Relaxed surfaces of SrPd2As2 (I4/mmm)

Miller indices refer to the conventional cell with roughly a = 4.4 Å, c = 10.3 Å. A slab's termination, or an adsorbate's site, needn't be the most stable one. Unless it was free, the lattice is the bulk crystal's, which may come from another functional.

A (103) slab (12 As, 12 Pd and 6 Sr atoms), relaxed in r2SCAN with the first 10 atoms held:
30
Lattice="4.3958 0 0 -2.1979 8.3628 0 0 0 30.271" pbc="T T F"
Pd 0 3.013 13.108
As 0 0.479 13.433
Sr 0 6.328 13.784
As 2.198 3.814 14.134
Pd 2.198 1.28 14.46
Pd 2.198 7.91 15.811
As 2.198 5.376 16.137
Sr 0 2.862 16.487
As 2.198 0.348 16.838
Pd 0 6.177 17.163
Pd 2.197 1.517 8.116
As -0.001 7.356 8.179
As -0.001 2.526 8.427
Sr 2.197 4.97 8.391
Pd 2.197 8.305 8.803
Pd 0 6.331 10.512
As -0.001 3.844 10.655
Sr 2.198 1.357 11.089
As 2.198 7.277 11.315
Pd 2.196 4.679 11.703
Pd 2.2 4.511 18.568
As 2.198 1.912 18.956
Sr 2.198 7.833 19.182
As 0.001 5.346 19.616
Pd 0 2.858 19.759
Pd 2.199 0.885 21.468
As 0.001 6.664 21.844
Sr 2.199 4.22 21.88
As 0.001 1.833 22.092
Pd 2.199 7.673 22.155

A (112) slab (12 As, 12 Pd and 6 Sr atoms), relaxed in r2SCAN:
30
Lattice="6.0101 0 0 0 6.2166 0 0 0 30.0155" pbc="T T F"
As 3.304 0 7.63
Sr 4.377 3.108 8.319
Pd 1.448 1.367 8.627
Pd 1.448 4.849 8.627
As 5.363 0 9.019
As 1.663 3.108 10.31
Pd 5.74 1.58 10.981
Pd 5.74 4.636 10.981
Sr 2.797 0 11.095
As 3.854 3.108 11.66
As 0.101 0 13.004
Pd 4.205 1.543 13.676
Sr 1.188 3.108 13.674
Pd 4.205 4.674 13.676
As 2.263 0 14.349
As 4.515 3.108 15.667
Sr 5.59 0 16.342
Pd 2.572 1.566 16.34
Pd 2.572 4.651 16.34
As 0.666 3.108 17.012
As 2.924 0 18.356
Sr 3.981 3.108 18.92
Pd 1.037 1.528 19.034
Pd 1.037 4.689 19.034
As 5.115 0 19.705
As 1.414 3.108 20.997
Pd 5.329 1.741 21.389
Pd 5.329 4.476 21.389
Sr 2.4 0 21.697
As 3.473 3.108 22.386

A (104) slab (20 As, 20 Pd and 10 Sr atoms), relaxed in r2SCAN with the first 15 atoms held:
50
Lattice="4.3958 0 0 0 20.3718 0 0 0 26.5266" pbc="T T F"
As 0 16.023 12.14
Pd 0 8.391 12.153
As 0 10.946 12.167
Sr 2.198 13.484 12.153
Pd 0 18.577 12.153
As 2.198 3.94 13.25
Sr 0 1.401 13.263
Pd 2.198 6.494 13.263
Pd 2.198 16.68 13.263
As 2.198 19.234 13.277
Pd 0 4.597 14.373
As 0 7.151 14.387
Sr 2.198 9.69 14.373
As 0 12.229 14.36
Pd 0 14.783 14.373
As 0 3.299 8.061
Pd 0 5.763 8.17
As 2.198 6.706 8.597
Pd 2.198 4.131 8.753
Sr 0 9.131 8.88
As 2.198 11.494 8.949
Pd 2.198 13.983 9.246
Pd 0 12.327 9.764
As 0 14.922 9.773
As 0 19.734 9.928
Pd 0 1.845 10.036
Sr 2.198 17.33 9.962
As 2.198 2.646 10.939
Pd 2.198 0.066 10.982
As 2.198 7.711 10.98
Sr 0 5.191 11.118
Pd 2.198 10.221 11.127
Pd 2.198 12.965 15.384
Pd 2.198 2.743 15.509
Sr 0 18.015 15.482
As 2.198 0.087 15.566
As 2.198 15.475 15.556
Pd 0 0.973 16.432
Sr 2.198 5.876 16.518
As 0 3.474 16.765
As 0 8.262 16.766
Pd 0 10.852 16.789
Pd 2.198 9.203 17.286
As 2.198 11.698 17.571
Sr 0 14.083 17.643
As 2.198 16.486 17.936
Pd 2.198 19.093 17.912
Pd 0 17.451 18.387
Sr 2.198 1.892 18.562
As 0 19.984 18.632

A (105) slab (24 As, 24 Pd and 12 Sr atoms), relaxed in r2SCAN:
60
Lattice="8.7917 0 0 -2.1979 12.1338 0 0 0 26.5811" pbc="T T F"
Sr 0.006 0.198 7.948
As 2.057 2.55 8.118
As 6.46 2.456 8.309
Pd 2.083 4.978 8.63
Pd 6.46 4.916 8.655
Pd 4.237 3.262 9.039
Pd -0.131 3.264 9.053
As -0.123 5.846 9.153
As 4.292 5.857 9.177
Sr 2.149 8.247 9.569
As 4.452 10.613 9.615
As -0.061 10.677 9.627
Sr 6.558 8.198 9.657
Pd 2.634 0.939 9.866
Pd 6.815 0.913 10.241
Pd 2.278 11.182 10.881
Pd 6.565 11.122 11.023
As 0.203 1.662 11.15
As 4.572 1.697 11.144
Sr 6.619 4.147 11.524
Sr 2.216 4.158 11.498
As 4.323 6.696 11.646
As -0.074 6.756 11.589
Pd 4.369 9.333 11.81
Pd 0.065 9.424 11.794
Pd 6.487 7.126 12.847
Pd 2.095 7.298 12.766
As 6.621 9.693 13.069
As 2.208 9.829 13.069
Sr 2.209 0.213 13.191
Sr 6.583 0.167 13.39
As 4.386 2.685 13.512
As -0.027 2.821 13.512
Pd 0.106 5.388 13.734
Pd 4.498 5.215 13.815
Pd 6.529 3.09 14.787
Pd 2.225 3.181 14.771
As 2.27 5.818 14.935
As 6.668 5.757 14.992
Sr -0.025 8.367 15.057
Sr 4.378 8.356 15.083
As 2.022 10.817 15.437
As 6.391 10.852 15.431
Pd 0.029 1.392 15.558
Pd 4.315 1.331 15.7
Pd -0.222 11.601 16.34
Pd 3.96 11.575 16.715
Sr 0.036 4.315 16.924
As 6.655 1.836 16.954
As 2.141 1.9 16.966
Sr 4.445 4.267 17.012
As 2.302 6.657 17.404
As 6.717 6.668 17.428
Pd 6.725 9.249 17.528
Pd 2.357 9.252 17.542
Pd 0.134 7.598 17.926
Pd 4.511 7.536 17.951
As 0.133 10.057 18.272
As 4.537 9.964 18.463
Sr -0.006 0.181 18.633
